Relaxed crystal structures

Pm3CO2 (C2/c), relaxed in r2SCAN:
{"group": "C2/c", "cell": {"a": 6.214, "b": 10.804, "c": 6.252, "beta": 109.64}, "sites": [["Pm", "4c", 0.25, 0.25, 0], ["Pm", "8f", 0.2466, 0.0817, 0.5009], ["C", "4e", 0, 0.9181, 0.25], ["O", "4e", 0, 0.2452, 0.25], ["O", "4e", 0, 0.5846, 0.25]]}

Sc3CO2 (C2/c), relaxed in r2SCAN:
{"group": "C2/c", "cell": {"a": 5.544, "b": 9.577, "c": 5.54, "beta": 109.65}, "sites": [["Sc", "4c", 0.25, 0.25, 0], ["Sc", "8f", 0.2421, 0.0805, 0.5017], ["C", "4e", 0, 0.9154, 0.25], ["O", "4e", 0, 0.2506, 0.25], ["O", "4e", 0, 0.583, 0.25]]}

NaBa3O2 (P21/m), relaxed in r2SCAN:
{"group": "P2_1/m", "cell": {"a": 9.082, "b": 6.559, "c": 9.057, "beta": 105.65}, "sites": [["Na", "2e", 0.1744, 0.25, 0.331], ["Ba", "2e", 0.1471, 0.25, 0.8311], ["Ba", "2e", 0.5799, 0.25, 0.9168], ["Ba", "2e", 0.6758, 0.25, 0.3515], ["O", "4f", 0.3469, 0.0001, 0.8496]]}

Ba3O2Cl (C2/m), relaxed in r2SCAN:
{"group": "C2/m", "cell": {"a": 22.464, "b": 4.283, "c": 8.219, "beta": 98.86}, "sites": [["Ba", "4i", 0.0633, 0, 0.3702], ["Ba", "4i", 0.242, 0, 0.8013], ["Ba", "4i", 0.4113, 0, 0.1787], ["O", "4i", 0.0505, 0, 0.6619], ["O", "4i", 0.3008, 0, 0.0857], ["Cl", "4i", 0.3301, 0, 0.513]]}

Ba3O2Cl (P-3m1), relaxed in r2SCAN:
{"group": "P-3m1", "cell": {"a": 3.983, "c": 10.588}, "sites": [["Ba", "1a", 0, 0, 0], ["Ba", "2d", "1/3", "2/3", 0.7141], ["O", "2d", "1/3", "2/3", 0.1587], ["Cl", "1b", 0, 0, 0.5]]}

Ba3O2Br (P21/m), relaxed in r2SCAN:
{"group": "P2_1/m", "cell": {"a": 7.701, "b": 4.316, "c": 12.338, "beta": 96.32}, "sites": [["Ba", "2e", 0.1565, 0.25, 0.0938], ["Ba", "2e", 0.2553, 0.25, 0.7739], ["Ba", "2e", 0.8022, 0.25, 0.521], ["O", "2e", 0.0188, 0.25, 0.8938], ["O", "2e", 0.1247, 0.25, 0.5816], ["Br", "2e", 0.4343, 0.25, 0.3314]]}

Lu3CO2 (C2/c), relaxed in r2SCAN:
{"group": "C2/c", "cell": {"a": 5.831, "b": 10.109, "c": 5.852, "beta": 109.66}, "sites": [["Lu", "4c", 0.25, 0.25, 0], ["Lu", "8f", 0.2424, 0.0804, 0.5018], ["C", "4e", 0, 0.9156, 0.25], ["O", "4e", 0, 0.2493, 0.25], ["O", "4e", 0, 0.5834, 0.25]]}

La3HgO2 (C2/m), relaxed in r2SCAN:
{"group": "C2/m", "cell": {"a": 13.043, "b": 5.808, "c": 9.377, "beta": 115.18}, "sites": [["La", "4i", 0.3509, 0, 0.0708], ["La", "4i", 0.13, 0, 0.2211], ["La", "4i", 0.1642, 0, 0.6361], ["Hg", "4i", 0.4134, 0, 0.5891], ["O", "8j", 0.2416, 0.2505, 0.1533]]}
